Relaxed structures from a DFT study of interstitial Zn at the As core of the 90° Shockley partial in GaAs (F-43m)

They can include metastable forms and reference structures, such as a clean host or a free molecule. Learned potentials proposed many of the starting structures, and made any amorphous part.

The defect in the dipole's cell (As288Ga288Zn, charge +2), relaxed in r2SCAN:
577
Lattice="19.6274 -19.6999 0.0151 21.968 19.6999 -0.0305 0 0 16.0337" pbc="T T T"
Ga 22.728 -15.982 0.009
As 15.677 -13.54 0.008
As 22.626 -13.529 0.007
Ga 17.999 -12.712 0.008
As 10.973 -10.284 0.014
As 17.964 -10.254 0.008
As 24.881 -10.223 0.004
Ga 20.284 -9.434 0.007
As 20.314 -6.977 0.01
As 27.206 -6.971 0.006
Ga 15.693 -6.156 0.003
Ga 22.629 -6.152 0.01
Ga 29.512 -6.18 0.02
Ga 8.601 -6.135 0.013
As 36.271 -3.814 -0.006
As 8.512 -3.67 0.016
As 15.813 -3.695 0.003
As 22.734 -3.695 0.014
As 29.576 -3.721 0.027
Ga 3.827 -2.872 0.007
Ga 18.172 -2.879 0.009
Ga 25.048 -2.862 0.013
As 18.495 -0.432 0.008
As 25.294 -0.407 0.022
As 38.346 -0.445 -0.014
Ga 1.142 0.426 0.009
Ga 20.816 0.425 -0.002
Ga 27.597 0.462 0.021
As 35.45 2.804 0.006
As 21.123 2.87 0.003
As 28.096 2.867 0.009
As 14.343 3.003 -0.001
Ga 23.455 3.709 0.006
Ga 16.634 3.753 0
As 30.578 6.066 0.017
As 16.705 6.185 0.006
As 23.571 6.164 0.001
Ga 32.917 6.921 -0.007
Ga 19.001 6.991 -0.002
Ga 25.898 6.98 0.007
As 12.133 9.429 -0.014
As 19.026 9.436 -0.002
As 25.943 9.439 -0.003
Ga 14.434 10.213 0.019
Ga 28.271 10.25 0.004
Ga 21.323 10.263 -0.009
As 21.292 12.718 -0.016
As 28.251 12.718 -0.012
Ga 16.71 13.448 -0.011
Ga 23.593 13.541 -0.017
As 23.492 15.998 -0.028
Ga 18.89 16.785 -0.016
As 3.488 -0.415 0.06
Ga 7.902 0.43 0.067
Ga 30.521 3.57 0.08
As 14.417 12.652 0.052
Ga 31.899 -3.022 0.177
Ga 13.887 0.621 0.25
As 32.475 -0.637 0.714
Ga 11.615 0.624 1.336
As 34.764 -0.642 1.754
Ga 12.173 -6.073 1.946
As 12.23 -3.584 1.864
As 10.958 2.942 1.906
As 16.996 -16.819 2.007
Ga 19.297 -15.977 2.011
As 19.173 -13.528 2.01
As 26.044 -13.494 1.992
Ga 14.466 -12.754 2.013
Ga 21.476 -12.704 2.009
As 14.462 -10.272 2.008
As 21.439 -10.252 2.009
As 28.307 -10.244 1.994
Ga 30.616 -9.495 2.003
Ga 9.812 -9.413 2.022
Ga 16.796 -9.441 2.015
Ga 23.74 -9.423 2.011
As 30.609 -7.069 2.008
As 16.832 -6.973 2.022
As 23.767 -6.973 2.011
As 9.828 -6.917 2.011
Ga 19.168 -6.159 2.018
Ga 26.073 -6.163 2.007
As 5.035 -3.676 2.02
As 19.283 -3.699 2.027
As 26.156 -3.708 2.007
Ga 35.132 -3.061 2.003
Ga 21.617 -2.864 2.02
Ga 28.46 -2.916 2.02
Ga 14.663 -2.83 1.987
As 28.733 -0.456 1.957
As 21.875 -0.41 2.029
Ga 17.465 0.425 2.03
Ga 24.196 0.442 2.016
Ga 39.363 0.439 1.998
As 4.24 2.878 1.998
As 17.701 2.873 2.007
As 24.593 2.88 2.014
Ga 34.152 3.567 2.001
Ga 20.009 3.702 2.01
Ga 26.963 3.699 2.032
Ga 6.489 3.771 1.963
Ga 13.205 3.831 1.979
As 34.094 6.063 1.989
As 13.264 6.247 2.005
As 20.121 6.154 2.004
As 27.064 6.158 2.015
Ga 29.422 6.928 2.03
Ga 8.701 7.027 1.952
Ga 15.573 6.987 2.009
Ga 22.429 6.989 2.005
As 15.584 9.42 2.018
As 22.472 9.446 1.999
As 29.458 9.418 2.005
Ga 17.878 10.232 2.006
Ga 24.785 10.271 1.999
As 17.851 12.677 2.003
As 24.767 12.731 1.991
Ga 20.136 13.515 1.993
Ga 27.085 13.56 1.994
As 20.04 15.968 1.985
Ga 22.316 16.811 1.98
As 22.037 19.272 1.991
Ga 32.9 -6.306 2.099
Ga 7.352 -2.81 2.058
As 15.161 -0.408 2.07
Ga 4.654 0.436 2.058
As 31.693 2.769 2.116
As 32.87 -3.876 2.209
As 7.041 -0.352 2.199
Ga 30.999 0.405 2.396
As 11.747 -0.371 3.671
Ga 11.168 -2.773 3.919
As 38.127 -0.433 3.905
Ga 27.635 0.399 3.941
Ga 35.748 0.415 3.856
Ga 9.853 3.821 3.938
As 20.448 -16.82 4.016
Ga 22.733 -15.979 4.016
As 15.679 -13.544 4.011
As 22.619 -13.533 4.014
Ga 18 -12.716 4.012
Ga 24.907 -12.708 4.011
As 10.978 -10.273 4.021
As 17.971 -10.259 4.014
As 24.865 -10.265 4.012
Ga 27.16 -9.466 4.004
Ga 13.301 -9.401 4.004
Ga 20.289 -9.437 4.014
As 20.324 -6.981 4.015
As 27.157 -7.035 4.011
As 13.32 -6.911 3.986
Ga 29.467 -6.325 4.013
Ga 22.638 -6.15 4.014
Ga 15.674 -6.121 4.024
Ga 8.674 -6.028 4.022
As 29.455 -3.911 4.002
As 36.266 -3.78 4.022
As 15.763 -3.652 4.037
As 22.75 -3.695 4.015
As 8.697 -3.515 4.027
Ga 3.808 -2.885 4.017
Ga 18.142 -2.858 4.028
Ga 25.065 -2.868 4.011
As 3.487 -0.426 4.022
As 25.321 -0.415 3.998
Ga 1.171 0.432 4.006
As 28.128 2.83 4.033
As 14.279 2.886 3.968
As 21.125 2.875 4.017
As 35.428 2.852 3.978
As 7.572 2.999 3.99
Ga 16.578 3.692 4.007
Ga 23.457 3.717 4.015
Ga 37.764 3.701 3.97
As 16.679 6.141 4.011
As 9.842 6.247 3.951
As 23.58 6.175 4.01
Ga 32.932 6.935 4.002
Ga 12.135 7.03 4.008
Ga 18.98 6.962 4.008
Ga 25.909 7.001 4.012
As 19.017 9.41 4.005
As 12.128 9.454 4.012
As 25.963 9.466 4.003
Ga 14.444 10.192 4.03
Ga 21.314 10.248 4.004
Ga 28.297 10.292 4.001
As 21.288 12.703 3.997
As 28.308 12.777 3.992
Ga 16.704 13.471 4.01
Ga 23.587 13.529 3.994
As 23.481 15.984 3.986
Ga 18.878 16.812 3.972
As 18.46 -0.41 4.085
Ga 14.047 0.423 4.063
Ga 20.804 0.429 4.054
Ga 30.552 3.609 4.114
As 30.586 6.093 4.06
As 14.434 12.619 4.06
Ga 31.672 -3.047 4.206
Ga 8.057 0.616 4.261
As 31.145 -0.641 4.712
Ga 10.324 0.619 5.358
As 28.864 -0.61 5.794
As 34.819 -0.485 5.875
Ga 39.28 0.421 5.925
As 10.938 2.939 5.919
As 16.97 -16.826 6.009
Ga 19.279 -15.99 6.017
As 19.163 -13.537 6.02
As 26.044 -13.492 6.028
Ga 14.508 -12.706 6.014
Ga 21.468 -12.714 6.021
As 21.432 -10.261 6.021
As 14.484 -10.239 6.005
As 28.309 -10.245 6.009
Ga 30.611 -9.471 6.034
Ga 9.814 -9.407 6.025
Ga 16.815 -9.426 6.016
Ga 23.733 -9.434 6.016
As 16.851 -6.966 6.014
As 23.756 -6.985 6.02
As 30.606 -7.043 6.04
As 9.828 -6.915 6.026
Ga 19.185 -6.153 6.019
Ga 26.062 -6.191 6.019
Ga 12.171 -6.071 6.009
As 5.016 -3.704 6.013
As 19.305 -3.696 6.018
As 26.127 -3.744 6.021
As 12.221 -3.578 6.006
Ga 28.43 -3.015 5.993
Ga 35.095 -2.951 5.994
Ga 21.643 -2.862 6.022
Ga 7.326 -2.837 6.015
As 21.955 -0.413 6.03
Ga 4.508 0.442 6.044
Ga 24.284 0.441 6.02
As 4.237 2.891 6.009
As 17.678 2.867 6.019
As 24.599 2.886 6.017
Ga 13.227 3.738 5.978
Ga 19.997 3.697 6.016
Ga 26.958 3.701 6.006
Ga 34.236 3.686 6.017
Ga 6.5 3.773 6.022
As 34.155 6.147 6
As 13.251 6.18 6
As 20.114 6.151 6.015
As 27.065 6.162 6.014
Ga 8.706 7.02 5.972
Ga 15.556 6.959 6.015
Ga 22.424 6.984 6.011
Ga 29.407 6.975 6.032
As 15.582 9.393 6.026
As 22.469 9.439 6.008
As 29.452 9.449 6.013
Ga 17.876 10.216 6.007
Ga 24.783 10.261 6.006
As 17.856 12.659 6
As 24.761 12.719 5.998
Ga 20.132 13.525 5.995
Ga 27.078 13.537 5.993
As 20.032 15.983 5.979
Ga 22.311 16.824 5.984
As 22.007 19.284 5.961
Ga 32.908 -6.298 6.069
As 32.882 -3.866 6.124
Ga 14.627 -2.799 6.063
As 6.8 -0.413 6.101
Ga 17.296 0.428 6.082
As 31.908 2.82 6.111
As 14.904 -0.344 6.204
Ga 32.582 0.436 6.354
As 10.197 -0.399 7.681
Ga 35.953 0.381 7.843
Ga 10.829 -2.8 7.923
Ga 9.867 3.791 7.938
As 20.44 -16.822 8.022
Ga 22.727 -15.982 8.028
As 15.681 -13.535 8.022
As 22.624 -13.529 8.025
Ga 18.001 -12.708 8.026
Ga 24.904 -12.665 8.02
As 10.98 -10.261 8.032
As 17.97 -10.249 8.026
As 24.879 -10.225 8.022
Ga 13.312 -9.426 8.013
Ga 20.289 -9.429 8.026
Ga 27.182 -9.421 8.013
As 13.351 -6.951 7.993
As 20.325 -6.971 8.028
As 27.204 -6.975 8.024
Ga 29.51 -6.187 8.042
Ga 8.602 -6.134 8.032
Ga 15.699 -6.149 8.021
Ga 22.644 -6.146 8.028
As 36.256 -3.803 7.976
As 8.514 -3.669 8.037
As 15.818 -3.69 8.021
As 22.762 -3.686 8.029
As 29.567 -3.731 8.035
Ga 3.829 -2.872 8.026
Ga 18.177 -2.874 8.027
Ga 25.086 -2.857 8.026
As 18.498 -0.427 8.024
As 25.49 -0.414 7.96
As 38.255 -0.441 7.955
Ga 1.139 0.426 8.022
Ga 20.823 0.427 8.01
Ga 27.892 0.422 7.953
As 35.452 2.815 7.995
As 7.623 2.897 8.005
As 21.124 2.873 8.018
As 28.171 2.864 7.982
As 14.338 3.005 8.018
Ga 23.456 3.714 8.015
Ga 37.761 3.708 7.994
Ga 16.63 3.756 8.02
As 30.593 6.115 8.022
As 9.835 6.22 7.972
As 16.702 6.187 8.025
As 23.572 6.167 8.017
Ga 12.133 6.999 8.003
Ga 18.998 6.993 8.018
Ga 25.902 6.98 8.016
Ga 32.936 6.952 8.003
As 12.129 9.429 8.015
As 19.025 9.437 8.018
As 25.945 9.44 8.013
Ga 14.439 10.189 8.027
Ga 21.322 10.266 8.01
Ga 28.272 10.254 8.021
As 14.425 12.617 8.047
As 21.292 12.72 8.002
As 28.253 12.72 8.008
Ga 16.703 13.456 7.992
Ga 23.593 13.543 8.001
As 23.492 16 7.99
Ga 18.873 16.794 7.981
As 3.488 -0.415 8.077
Ga 7.904 0.431 8.091
Ga 30.572 3.638 8.05
Ga 31.89 -3.035 8.18
Ga 13.883 0.623 8.268
As 32.464 -0.638 8.588
Ga 11.609 0.624 9.367
As 34.753 -0.639 9.704
As 12.231 -3.585 9.883
As 10.957 2.943 9.927
As 16.989 -16.822 10.017
Ga 19.29 -15.98 10.028
As 19.171 -13.53 10.028
As 26.044 -13.491 10.011
Ga 14.47 -12.752 10.026
Ga 21.475 -12.703 10.028
As 14.465 -10.27 10.024
As 21.442 -10.25 10.028
As 28.304 -10.24 10.015
Ga 30.608 -9.479 10.03
Ga 9.816 -9.412 10.043
Ga 16.799 -9.439 10.032
Ga 23.745 -9.418 10.03
As 16.837 -6.97 10.038
As 23.777 -6.967 10.031
As 30.603 -7.05 10.042
As 9.829 -6.917 10.033
Ga 19.174 -6.156 10.033
Ga 26.084 -6.151 10.029
Ga 12.174 -6.074 9.966
As 5.034 -3.677 10.04
As 19.296 -3.695 10.04
As 26.183 -3.695 10.031
Ga 35.124 -3.058 9.989
Ga 21.635 -2.86 10.029
Ga 28.493 -2.898 10.042
Ga 14.664 -2.83 10.004
As 21.933 -0.41 10.005
As 28.803 -0.442 10.034
Ga 17.464 0.428 10.042
Ga 24.284 0.432 9.955
Ga 39.316 0.43 9.969
As 4.24 2.88 10.017
As 17.701 2.876 10.025
As 24.612 2.876 10.007
Ga 34.151 3.568 9.989
Ga 20.009 3.705 10.023
Ga 26.984 3.677 10.005
Ga 6.488 3.773 9.983
Ga 13.203 3.831 10
As 27.073 6.143 10.014
As 34.1 6.065 9.997
As 13.263 6.247 10.026
As 20.121 6.157 10.021
Ga 29.423 6.936 10.038
Ga 8.699 7.031 9.973
Ga 15.572 6.989 10.031
Ga 22.429 6.99 10.02
As 15.581 9.422 10.039
As 22.471 9.446 10.016
As 29.459 9.422 10.025
Ga 17.874 10.239 10.021
Ga 24.785 10.27 10.015
As 17.843 12.685 10.012
As 24.767 12.731 10.009
Ga 20.128 13.521 10.005
Ga 27.084 13.559 10.014
As 20.026 15.975 9.987
Ga 22.305 16.814 9.99
As 22.004 19.273 9.988
Ga 32.914 -6.348 10.085
Ga 7.351 -2.81 10.078
As 15.16 -0.408 10.086
Ga 4.652 0.436 10.075
As 31.698 2.796 10.079
As 32.896 -3.943 10.167
As 7.039 -0.351 10.219
Ga 31.094 0.412 10.295
As 11.753 -0.374 11.694
Ga 35.745 0.385 11.825
Ga 11.168 -2.775 11.938
As 38.14 -0.434 11.917
As 20.446 -16.819 12.03
Ga 22.732 -15.976 12.034
As 15.67 -13.559 12.026
As 22.623 -13.527 12.032
Ga 17.994 -12.723 12.031
Ga 24.913 -12.694 12.029
As 10.978 -10.288 12.041
As 17.967 -10.265 12.031
As 24.879 -10.247 12.031
Ga 13.299 -9.41 12.022
Ga 20.287 -9.44 12.032
Ga 27.175 -9.431 12.023
As 20.324 -6.983 12.032
As 27.188 -6.99 12.035
As 13.319 -6.918 12.003
Ga 29.493 -6.219 12.046
Ga 15.674 -6.125 12.039
Ga 22.638 -6.15 12.032
Ga 8.673 -6.029 12.042
As 36.26 -3.771 12.024
As 22.754 -3.696 12.031
As 8.696 -3.516 12.046
Ga 3.799 -2.884 12.032
Ga 18.145 -2.859 12.038
Ga 25.072 -2.87 12.033
As 3.471 -0.425 12.032
As 25.288 -0.415 11.993
Ga 1.149 0.431 12.007
Ga 20.83 0.425 12.036
Ga 27.586 0.415 11.985
As 28.105 2.84 12.043
As 35.409 2.82 11.973
As 14.281 2.885 11.986
As 21.134 2.872 12.023
As 7.572 3.001 12.007
Ga 16.579 3.695 12.026
Ga 23.468 3.706 12.016
Ga 37.751 3.684 11.986
Ga 9.852 3.825 11.958
As 16.678 6.145 12.032
As 23.584 6.166 12.018
As 9.843 6.251 11.969
Ga 32.934 6.914 12.014
Ga 12.135 7.036 12.026
Ga 18.98 6.965 12.024
Ga 25.913 6.989 12.017
As 19.014 9.415 12.02
As 12.13 9.461 12.029
As 25.964 9.456 12.015
Ga 21.311 10.251 12.019
Ga 28.297 10.287 12.022
As 21.281 12.706 12.011
As 28.307 12.773 12.011
Ga 16.7 13.479 12.021
Ga 23.581 13.53 12.009
As 23.471 15.986 11.998
Ga 18.877 16.813 11.983
As 29.528 -3.778 12.053
As 15.765 -3.654 12.051
Ga 31.8 -2.988 12.138
As 32.322 -0.613 12.146
As 18.477 -0.411 12.085
Ga 14.051 0.421 12.082
Ga 30.522 3.61 12.062
As 30.581 6.091 12.076
Ga 14.444 10.202 12.053
As 14.431 12.628 12.08
Ga 8.059 0.617 12.281
Ga 10.323 0.618 13.372
Zn 30.586 0.315 13.491
Ga 39.286 0.418 13.942
As 10.939 2.938 13.935
As 16.964 -16.832 14.026
Ga 19.275 -15.992 14.032
As 19.162 -13.539 14.037
As 26.047 -13.487 14.044
Ga 14.486 -12.745 14.031
Ga 21.468 -12.714 14.037
As 14.468 -10.269 14.022
As 21.433 -10.26 14.038
As 28.314 -10.234 14.025
Ga 30.615 -9.451 14.046
Ga 9.813 -9.418 14.042
Ga 16.802 -9.444 14.032
Ga 23.734 -9.428 14.032
As 16.842 -6.98 14.03
As 23.758 -6.98 14.039
As 9.827 -6.923 14.042
Ga 19.176 -6.161 14.033
Ga 26.061 -6.171 14.039
Ga 12.17 -6.075 14.026
As 5.012 -3.704 14.027
As 19.296 -3.703 14.031
As 12.222 -3.581 14.023
Ga 35.137 -2.977 14.04
Ga 21.632 -2.869 14.033
Ga 28.44 -2.94 14.048
Ga 7.321 -2.834 14.03
As 28.508 -0.502 14.046
As 35.1 -0.493 13.999
As 21.926 -0.419 14.037
Ga 24.243 0.441 14.026
As 4.238 2.892 14.024
As 17.685 2.865 14.032
As 24.59 2.883 14.032
Ga 34.223 3.597 14.023
Ga 13.229 3.736 13.995
Ga 20.004 3.691 14.027
Ga 26.944 3.708 14.035
Ga 6.499 3.776 14.037
As 20.117 6.147 14.027
As 34.122 6.08 14.023
As 13.254 6.179 14.014
As 27.057 6.164 14.032
Ga 8.708 7.029 13.988
Ga 15.555 6.967 14.036
Ga 22.429 6.977 14.024
As 22.469 9.435 14.021
As 29.452 9.434 14.033
Ga 17.874 10.221 14.024
Ga 24.783 10.256 14.019
As 17.851 12.665 14.016
As 24.758 12.716 14.011
Ga 20.128 13.526 14.013
Ga 27.074 13.536 14.009
As 20.026 15.984 13.997
Ga 22.306 16.823 14.001
As 22.012 19.284 13.979
As 30.617 -7.018 14.054
Ga 32.918 -6.263 14.095
As 32.896 -3.826 14.139
As 26.14 -3.726 14.05
Ga 14.629 -2.8 14.078
As 6.79 -0.412 14.114
Ga 4.498 0.44 14.055
Ga 17.311 0.424 14.09
As 31.804 2.702 14.134
Ga 29.404 6.956 14.061
As 15.579 9.405 14.052
As 14.916 -0.346 14.218
Ga 32.905 0.361 14.485
As 10.193 -0.399 15.69
Ga 10.827 -2.799 15.936
As 20.44 -16.822 16.038
Ga 24.906 -12.664 16.036
Ga 13.304 -9.44 16.029
Ga 27.184 -9.417 16.029
As 13.346 -6.962 16.009
Ga 36.078 0.397 16.009
As 7.624 2.896 16.018
Ga 37.765 3.708 16.013
Ga 9.868 3.792 15.952
As 9.838 6.222 15.985
Ga 12.136 6.999 16.014
